Relaxed structures: I-42d CdGeAs2(101) on F-43m CdSe(110)

2 cells of CdGeAs2(101) on 3 of CdSe(110), with [010] along [001]; the film is strained by +2.5% and +1.7% in the plane and −1.7% along its normal. The learned potential PET-MAD placed the film on the substrate, for up to three pairs of terminations. DFT then relaxed up to 6 Å on each side of the interface, with the rest of the substrate held and the rest of the film rigid, and the same atoms of each slab alone.

The interface (40 As, 53 Cd, 20 Ge and 33 Se atoms), relaxed in r2SCAN+rVV10:
146
Lattice="0 6.1109 0 -12.9632 0 0 0 0 64" pbc="T T F"
Se -10.797 1.693 7.6
Se -6.476 1.693 7.6
Se -2.155 1.693 7.6
Cd -12.958 0.479 8.332
Cd -8.637 0.479 8.332
Cd -4.316 0.479 8.332
Cd -10.798 3.071 9.824
Cd -6.477 3.071 9.824
Cd -2.156 3.071 9.824
Se -12.96 4.598 9.994
Se -8.639 4.598 9.994
Se -4.318 4.598 9.994
Se -10.798 1.574 12.062
Se -6.477 1.574 12.062
Se -2.156 1.574 12.062
Cd -12.958 0.041 12.151
Cd -8.637 0.041 12.151
Cd -4.316 0.041 12.151
Cd -10.803 3.055 14.256
Cd -6.482 3.055 14.256
Cd -2.16 3.055 14.256
Se -8.642 4.583 14.256
Se -4.321 4.583 14.256
Se 0 4.583 14.256
Cd -8.642 0 16.417
Cd -4.321 0 16.417
Cd 0 0 16.417
Se -10.803 1.528 16.417
Se -6.482 1.528 16.417
Se -2.16 1.528 16.417
Cd -10.803 3.055 18.577
Cd -6.482 3.055 18.577
Cd -2.16 3.055 18.577
Se -8.642 4.583 18.577
Se -4.321 4.583 18.577
Se 0 4.583 18.577
Cd -8.642 0 20.738
Cd -4.321 0 20.738
Cd 0 0 20.738
Se -10.803 1.528 20.738
Se -6.482 1.528 20.738
Se -2.16 1.528 20.738
Cd -10.803 3.055 22.898
Cd -6.482 3.055 22.898
Cd -2.16 3.055 22.898
Se -8.642 4.583 22.898
Se -4.321 4.583 22.898
Se 0 4.583 22.898
Cd -4.294 0.15 24.93
Se -2.029 1.468 24.934
Se -6.574 1.455 24.97
Cd -8.75 6.053 25.103
Se -10.829 1.573 25.2
Cd -12.867 5.975 25.212
Se -4.342 4.402 26.795
Cd -1.985 3.24 26.938
Cd -6.627 3.099 27.027
Se -8.763 4.59 27.335
Cd -10.818 2.906 27.523
Se -12.802 4.633 27.593
Se -1.937 1.146 28.531
Cd -4.353 0.103 28.697
Se -6.582 1.428 29.051
Cd -8.612 5.921 29.654
Se -10.698 1.529 30.024
Cd -0.028 6.027 30.13
Cd -2.593 2.661 30.522
As -4.234 4.54 30.668
Cd -6.125 2.811 31.262
As -8.297 4.266 31.718
As -1.628 0.928 32.188
Ge -10.228 2.76 32.226
As -12.25 4.153 32.589
Ge -3.634 5.676 32.652
As -5.622 0.975 33.09
Ge -7.655 5.812 33.572
Ge -1.037 2.74 33.703
As -9.543 1.228 34.062
As -2.991 4.093 34.36
Cd -11.543 5.666 34.748
Cd -5.165 2.732 34.99
As -0.409 1.369 35.602
As -7.055 4.482 35.555
Cd -8.926 2.751 36.23
Cd -2.444 5.806 36.23
As -4.496 1.205 37.012
As -10.977 4.26 37.012
Ge -12.875 2.749 37.524
Ge -6.393 5.804 37.524
As -8.359 1.03 38.173
As -1.878 4.085 38.173
Ge -3.861 2.751 38.806
Ge -10.343 5.806 38.806
As -12.242 1.194 39.317
As -5.76 4.25 39.317
Cd -7.824 2.765 40.109
Cd -1.342 5.82 40.109
As -3.32 1.38 40.758
As -9.802 4.436 40.758
Cd -11.761 2.751 41.41
Cd -5.279 5.806 41.41
As -7.331 1.205 42.191
As -0.849 4.26 42.191
Ge -2.746 2.749 42.703
Ge -9.228 5.804 42.703
As -11.194 1.03 43.353
As -4.713 4.085 43.353
Ge -6.696 2.751 43.985
Ge -0.214 5.806 43.985
As -2.114 1.194 44.496
As -8.595 4.25 44.496
Cd -10.659 2.765 45.288
Cd -4.177 5.82 45.288
As -6.155 1.38 45.937
As -12.636 4.436 45.937
Cd -1.632 2.751 46.589
Cd -8.114 5.806 46.589
As -10.165 1.205 47.371
As -3.684 4.26 47.371
Ge -5.581 2.749 47.883
Ge -12.063 5.804 47.883
As -1.066 1.03 48.532
As -7.547 4.085 48.532
Ge -9.531 2.751 49.165
Ge -3.049 5.806 49.165
As -4.948 1.194 49.676
As -11.43 4.25 49.676
Cd -0.53 2.765 50.468
Cd -7.012 5.82 50.468
As -8.95 1.411 51.132
As -2.48 4.431 51.095
Cd -10.915 5.817 51.736
Cd -4.302 2.636 51.848
As -0.023 1.173 52.49
As -6.408 4.194 52.477
Ge -8.38 2.812 53.084
Ge -1.919 5.75 53.062
As -10.36 4.111 53.695
Ge -5.904 0.016 53.775
As -3.762 1.039 53.977
Ge -12.348 2.703 54.33
As -1.434 4.033 54.804
As -7.504 1.41 54.919
Cd -9.824 0.167 55.139
Cd -0.106 5.872 55.934
As -11.572 1.711 56.415

The strained slab of I-42d CdGeAs2(101) alone (40 As, 20 Cd and 20 Ge atoms), relaxed in r2SCAN+rVV10:
80
Lattice="0 6.1109 0 -12.9632 0 0 0 0 40.32" pbc="T T F"
As -4.339 4.774 7.069
Cd -2.852 2.813 7.552
Cd -6.085 3.242 8.359
As -8.416 4.466 8.609
As -1.537 0.972 8.697
Ge -3.593 5.756 9.169
As -12.165 4.08 9.543
As -5.566 1.058 9.782
Ge -10.015 3.068 9.765
Ge -1.066 2.691 10.439
Ge -7.522 5.859 10.434
As -9.509 1.115 11.015
As -2.951 4.229 11.008
Cd -11.632 5.69 11.65
Cd -5.019 2.754 11.756
As -0.487 1.379 12.406
As -6.978 4.467 12.375
Cd -8.921 2.752 13.042
Cd -2.439 5.808 13.042
As -4.491 1.206 13.823
As -10.973 4.262 13.823
Ge -12.87 2.751 14.335
Ge -6.388 5.806 14.335
As -8.355 1.032 14.985
As -1.873 4.087 14.985
Ge -3.856 2.752 15.617
Ge -10.338 5.808 15.617
As -12.237 1.196 16.128
As -5.755 4.252 16.128
Cd -7.819 2.767 16.921
Cd -1.337 5.822 16.921
As -3.315 1.382 17.569
As -9.797 4.437 17.569
Cd -11.756 2.752 18.221
Cd -5.274 5.808 18.221
As -7.326 1.206 19.003
As -0.844 4.262 19.003
Ge -2.741 2.751 19.515
Ge -9.223 5.806 19.515
As -11.189 1.032 20.165
As -4.708 4.087 20.165
Ge -6.691 2.752 20.797
Ge -0.209 5.808 20.797
As -2.109 1.196 21.308
As -8.59 4.252 21.308
Cd -10.654 2.767 22.1
Cd -4.172 5.822 22.1
As -6.15 1.382 22.749
As -12.632 4.437 22.749
Cd -1.627 2.752 23.401
Cd -8.109 5.808 23.401
As -10.161 1.206 24.182
As -3.679 4.262 24.182
Ge -5.576 2.751 24.694
Ge -12.058 5.806 24.694
As -1.061 1.032 25.344
As -7.543 4.087 25.344
Ge -9.526 2.752 25.976
Ge -3.044 5.808 25.976
As -4.944 1.196 26.487
As -11.425 4.252 26.487
Cd -0.525 2.767 27.28
Cd -7.007 5.822 27.28
As -8.945 1.413 27.944
As -2.475 4.433 27.906
Cd -10.91 5.819 28.548
Cd -4.297 2.638 28.659
As -0.018 1.175 29.302
As -6.403 4.196 29.288
Ge -8.375 2.813 29.896
Ge -1.914 5.752 29.873
As -10.355 4.112 30.506
Ge -5.899 0.018 30.586
As -3.757 1.04 30.788
Ge -12.343 2.705 31.141
As -1.429 4.035 31.616
As -7.499 1.412 31.73
Cd -9.819 0.168 31.951
Cd -0.101 5.874 32.745
As -11.567 1.713 33.227
